Relaxed surfaces of C36W35 (Cm)

Miller indices refer to the conventional cell with roughly a = 15.2 Å, b = 8.7 Å, c = 11.3 Å, beta = 89.9°. A slab's termination, or an adsorbate's site, needn't be the most stable one. Unless it was free, the lattice is the bulk crystal's, which may come from another functional.

A (110) slab (72 C and 70 W atoms), relaxed in r2SCAN with the first 47 atoms held:
142
Lattice="8.7414 0 0 -0.0131 11.3446 0 0 0 28.726" pbc="T T F"
C 2.879 1.5 12.415
C 5.896 9.895 12.442
C 0.023 1.431 12.468
C 5.845 1.421 12.539
C 0.028 4.279 12.459
C 2.937 4.299 12.451
C 5.853 4.29 12.459
C 0.027 7.122 12.458
C 2.943 7.142 12.456
C 5.853 7.135 12.468
C 0.056 9.961 12.464
W 7.34 0.005 13.302
W 1.503 0.055 13.266
W 1.486 2.865 13.286
W 4.35 2.915 13.26
W 7.342 2.876 13.305
W 1.491 5.708 13.293
W 4.399 5.723 13.289
W 7.318 5.708 13.298
W 1.49 8.52 13.283
W 7.32 8.541 13.287
W 4.413 8.593 13.299
C 5.318 1.002 13.813
C 4.484 1.419 14.913
C 1.519 9.962 14.941
C 1.537 1.435 14.971
C 7.408 1.455 15.011
C 1.519 4.282 14.976
C 4.418 4.288 14.963
C 7.346 4.279 14.978
C 1.497 7.118 14.964
C 4.425 7.134 14.961
C 7.33 7.111 14.97
C 4.422 9.893 15.014
C 7.345 9.959 14.981
W 0.083 0.021 15.822
W 5.9 0.003 15.815
W 0.075 2.862 15.819
W 2.983 2.861 15.793
W 5.902 2.874 15.818
W 0.056 5.701 15.81
W 2.969 5.697 15.805
W 5.881 5.707 15.804
W 0.056 8.535 15.813
W 2.968 8.533 15.81
W 5.872 8.54 15.814
W 2.982 11.337 15.791
C 0.001 1.44 7.628
C 2.937 1.441 7.63
C 0.014 4.277 7.617
C 2.93 4.276 7.627
C 5.843 4.276 7.621
C 0.007 7.117 7.621
C 2.926 7.116 7.623
C 5.84 7.116 7.628
C 0.015 9.955 7.624
C 2.924 9.952 7.647
C 5.824 9.952 7.632
C 5.845 1.441 7.652
W 1.475 0.021 8.234
W 1.469 2.86 8.224
W 4.39 2.856 8.233
W 7.299 2.86 8.245
W 1.466 5.702 8.224
W 4.388 5.7 8.234
W 7.299 5.695 8.232
W 1.466 8.535 8.239
W 4.377 8.537 8.237
W 7.295 8.533 8.232
W 4.389 0.021 8.267
W 7.296 0.025 8.261
C 1.476 1.438 9.934
C 1.47 4.283 9.943
C 1.475 7.12 9.94
C 4.376 7.114 9.945
C 4.39 1.43 9.98
C 7.287 1.434 9.981
C 4.396 4.285 9.951
C 7.295 4.273 9.953
C 7.303 7.116 9.951
C 1.488 9.958 9.972
C 4.354 9.967 10.003
C 7.295 9.951 9.951
W 0.022 0.023 10.781
W 2.897 0.06 10.803
W 0.011 2.862 10.775
W 2.921 2.868 10.768
W 5.837 2.865 10.796
W 0.018 5.696 10.772
W 2.931 5.705 10.773
W 5.845 5.698 10.777
W 0.025 8.534 10.773
W 2.92 8.511 10.778
W 5.844 8.532 10.779
W 5.832 11.335 10.812
C 0.083 1.437 17.503
C 2.984 1.429 17.47
C 5.897 1.429 17.471
C 0.065 4.283 17.497
C 2.973 4.268 17.478
C 5.896 4.276 17.479
C 0.059 7.114 17.478
C 2.97 7.108 17.482
C 5.883 7.113 17.479
C 5.898 9.946 17.517
C 0.042 9.964 17.52
C 2.973 9.958 17.488
W 1.529 0.001 18.346
W 4.438 0.016 18.33
W 7.331 0.06 18.34
W 1.529 2.867 18.342
W 4.444 2.863 18.322
W 7.351 2.861 18.326
W 1.516 5.692 18.335
W 4.431 5.694 18.313
W 7.346 5.693 18.323
W 1.525 8.531 18.315
W 4.435 8.522 18.333
W 7.348 8.503 18.339
C 1.551 1.468 19.966
C 7.322 1.467 19.966
C 1.514 4.279 20.037
C 4.473 4.323 20.006
C 1.507 7.133 20.022
C 4.435 7.1 19.989
C 7.351 7.09 19.972
C 1.551 9.899 20.009
C 4.421 1.425 20.06
C 7.327 4.299 20.065
C 4.476 9.914 20.058
W 5.929 0.021 20.679
W 0.032 8.55 20.711
W 2.932 0 20.779
W 0.057 2.794 20.797
W 5.908 2.828 20.752
W 3.007 2.903 20.752
W 0.061 5.734 20.776
W 2.988 5.696 20.778
W 5.877 5.733 20.801
W 5.934 8.5 20.767
W 2.971 8.561 20.764
C 1.558 1.491 21.471

A (100) slab (72 C and 70 W atoms), relaxed in r2SCAN with the first 47 atoms held:
142
Lattice="8.6941 0 0 0 11.3446 0 0 0 28.3169" pbc="T T F"
W 0 2.809 12.503
W 2.907 2.827 12.49
W 5.787 2.827 12.49
W 0 5.644 12.499
W 2.898 5.638 12.492
W 5.796 5.638 12.492
W 0 8.482 12.517
W 2.9 8.481 12.482
W 5.794 8.481 12.482
W 0 11.324 12.523
W 2.924 11.291 12.484
W 5.77 11.291 12.484
C 1.484 1.385 13.341
C 7.21 1.385 13.341
C 1.452 4.228 13.33
C 4.347 4.206 13.338
C 7.242 4.228 13.33
C 4.347 7.049 13.327
C 4.347 9.847 13.256
C 1.451 7.065 13.352
C 7.243 7.065 13.352
C 1.462 9.911 13.363
C 7.232 9.911 13.363
W 1.475 0.011 15.034
W 7.219 0.011 15.034
W 1.451 2.815 15.029
W 4.347 2.756 15.033
W 7.243 2.815 15.029
W 4.347 5.626 15.014
W 1.454 5.651 15.024
W 7.241 5.651 15.024
W 4.347 8.434 14.954
W 1.469 8.487 15.028
W 7.225 8.487 15.028
C 0 1.394 15.864
C 2.864 1.457 15.895
C 5.83 1.457 15.895
C 0 4.239 15.871
C 2.911 4.216 15.869
C 5.783 4.216 15.869
C 0 7.084 15.858
C 2.904 7.062 15.861
C 5.79 7.062 15.861
C 0 9.925 15.856
C 2.979 9.93 15.891
C 5.715 9.93 15.891
C 4.347 10.348 16.067
W 2.962 0.017 7.502
W 5.732 0.017 7.502
W 0 2.81 7.532
W 2.895 2.801 7.52
W 5.799 2.801 7.52
W 0 5.609 7.53
W 2.897 5.651 7.503
W 5.797 5.651 7.503
W 0 8.447 7.511
W 2.894 8.473 7.528
W 5.8 8.473 7.528
C 0 10.501 8.066
C 4.347 1.403 8.323
C 1.535 1.464 8.297
C 7.159 1.464 8.297
C 1.454 4.22 8.29
C 4.347 4.249 8.275
C 7.24 4.22 8.29
C 1.441 7.051 8.288
C 4.347 7.061 8.288
C 7.253 7.051 8.288
C 1.383 9.924 8.276
C 4.347 9.894 8.279
C 7.311 9.924 8.276
W 1.437 11.326 9.943
W 7.257 11.326 9.943
W 1.448 2.811 9.974
W 4.347 2.806 9.985
W 7.246 2.811 9.974
W 1.449 5.639 9.979
W 4.347 5.649 9.97
W 7.245 5.639 9.979
W 1.447 8.468 9.986
W 4.347 8.478 9.969
W 7.247 8.468 9.986
W 4.347 11.319 9.972
C 0 1.372 10.816
C 2.899 1.38 10.842
C 5.795 1.38 10.842
C 0 4.235 10.822
C 2.893 4.223 10.817
C 5.801 4.223 10.817
C 0 7.064 10.83
C 2.897 7.059 10.817
C 5.797 7.059 10.817
C 0 9.904 10.845
C 2.876 9.914 10.806
C 5.818 9.914 10.806
W 0 5.656 17.546
W 0 8.491 17.543
W 2.899 0.002 17.574
W 5.796 0.002 17.574
W 0 2.818 17.562
W 2.895 2.809 17.554
W 5.799 2.809 17.554
W 2.9 5.644 17.552
W 5.794 5.644 17.552
W 2.896 8.475 17.575
W 5.798 8.475 17.575
W 0 11.327 17.559
C 1.443 1.399 18.422
C 4.347 1.39 18.422
C 7.252 1.399 18.422
C 1.454 4.241 18.376
C 4.347 4.243 18.386
C 7.24 4.241 18.376
C 1.456 7.078 18.388
C 4.347 7.066 18.403
C 7.238 7.078 18.388
C 1.46 9.907 18.371
C 7.234 9.907 18.371
C 4.347 9.897 18.473
W 4.347 2.803 20.137
W 1.488 2.857 20.088
W 7.206 2.857 20.088
W 1.44 5.658 20.098
W 4.347 5.659 20.086
W 7.254 5.658 20.098
W 1.439 8.481 20.097
W 4.347 8.469 20.108
W 7.255 8.481 20.097
W 1.495 11.284 20.077
W 7.199 11.284 20.077
W 4.347 11.335 20.156
C 0 4.14 20.716
C 2.886 4.22 20.686
C 5.808 4.22 20.686
C 0 7.071 20.722
C 2.891 7.064 20.734
C 5.803 7.064 20.734
C 2.878 9.915 20.71
C 5.816 9.915 20.71
C 0 10.002 20.704
C 2.852 1.4 20.776
C 5.842 1.4 20.776

A (111) slab (72 C and 70 W atoms), relaxed in r2SCAN with the first 53 atoms held:
142
Lattice="8.7414 0 0 -4.3366 13.6191 0 0 0 26.9028" pbc="T T F"
C 1.503 1.181 11.149
C 7.307 1.166 11.132
C 4.379 1.188 11.156
W 4.35 6.584 11.513
C 2.879 4.939 11.594
W -1.399 6.577 11.573
W 1.486 6.557 11.563
C 0.023 4.91 11.677
C 5.845 4.941 11.74
W -2.86 10.318 12.086
W 0.056 10.316 12.094
W 2.969 10.31 12.092
C -1.395 8.672 12.188
C 1.519 8.673 12.185
C 4.418 8.671 12.171
W 0.038 0.449 12.621
W 2.935 0.436 12.631
W 5.862 0.448 12.622
C -2.852 12.423 12.7
C 0.053 12.422 12.703
C 2.979 12.418 12.71
C 5.318 5.298 13.034
W 1.503 4.207 13.103
C 5.909 2.497 13.25
C 0.069 2.564 13.232
W 7.34 4.184 13.161
C 4.484 6.255 13.718
W 2.983 7.942 13.653
W 0.075 7.958 13.674
W 5.902 7.967 13.666
C -1.334 6.338 13.781
C 1.537 6.3 13.758
W -1.391 11.71 14.183
W 1.523 11.706 14.192
W 4.434 11.7 14.189
C 2.971 10.045 14.281
C -2.849 10.054 14.273
C 0.076 10.066 14.282
W 1.503 1.818 14.712
W 7.333 1.838 14.703
W 4.426 1.888 14.684
C 0.04 0.198 14.799
C 2.956 0.212 14.786
C 5.867 0.214 14.8
W 2.995 5.553 15.24
C 1.532 3.937 15.294
C 7.358 3.956 15.328
W 0.083 5.593 15.25
W 5.9 5.575 15.254
C 4.435 3.92 15.393
W -1.398 9.341 15.754
W 4.431 9.336 15.757
W 1.522 9.353 15.776
W 1.472 3.778 7.508
W 4.393 3.782 7.527
W 7.296 3.788 7.531
C 0.01 2.365 7.638
C 2.934 2.363 7.633
C 5.845 2.362 7.646
C -1.439 5.907 8.004
C 1.474 5.919 7.982
C 4.402 5.92 7.983
W 0.021 7.516 7.995
W 2.938 7.523 7.977
W 5.863 7.511 7.994
C -2.871 9.646 8.521
C 0.04 9.64 8.523
C 2.953 9.642 8.52
W -1.411 11.258 8.503
W 1.503 11.259 8.504
W 4.416 11.266 8.501
W 1.477 1.378 8.915
W 4.391 1.384 8.924
W 7.297 1.388 8.93
C -1.402 13.332 9.025
C 1.503 13.334 9.03
C 4.427 13.336 9.027
W 0.019 5.194 9.5
W 2.924 5.197 9.488
W 5.842 5.205 9.522
C 1.479 3.518 9.571
C 4.395 3.541 9.602
C 7.292 3.541 9.607
W -1.418 8.939 10.004
W 1.494 8.937 10
W 4.407 8.939 9.992
C 0.031 7.287 10.078
C 2.935 7.296 10.052
C 5.859 7.294 10.066
W -2.86 12.69 10.524
W 0.053 12.69 10.529
W 2.968 12.687 10.528
C -1.406 11.031 10.591
C 1.507 11.032 10.589
C 4.419 11.032 10.587
W 0.026 2.795 11.044
W 2.926 2.828 11.034
W 5.839 2.785 11.077
C 2.978 7.674 15.839
C 5.892 7.68 15.842
C 0.077 7.701 15.873
W -2.835 13.111 16.282
W 0.07 13.105 16.284
W 2.988 13.107 16.287
C 1.528 11.434 16.402
C 4.464 11.447 16.362
C -1.403 11.452 16.381
W 0.066 3.221 16.804
W 2.976 3.216 16.801
W 5.874 3.232 16.804
C 1.497 1.564 16.868
C 4.429 1.572 16.852
C 7.337 1.559 16.883
W -1.418 7.016 17.346
W 4.445 6.958 17.314
C 0.057 5.349 17.424
C 3 5.299 17.385
C 5.913 5.32 17.401
W 1.539 6.937 17.351
W -2.86 10.772 17.843
C 1.597 9.087 17.9
C -1.432 9.179 17.943
W 0.108 10.749 17.908
W 3.041 10.765 17.858
C 4.452 9.117 17.998
W 0.037 0.83 18.348
W 2.971 0.825 18.342
W 5.865 0.839 18.331
C -2.811 12.97 18.411
C 0.087 12.951 18.42
C 2.981 12.965 18.415
W 1.522 4.527 18.849
C 0.006 2.998 18.928
C 2.96 3.046 18.946
C 5.887 3.028 18.944
W -1.399 4.458 18.852
W 4.432 4.51 18.872
C 1.481 9.837 19.194
W 5.84 8.186 19.255
W 2.853 8.199 19.361
C 1.866 6.534 19.513
C 4.75 6.586 19.509
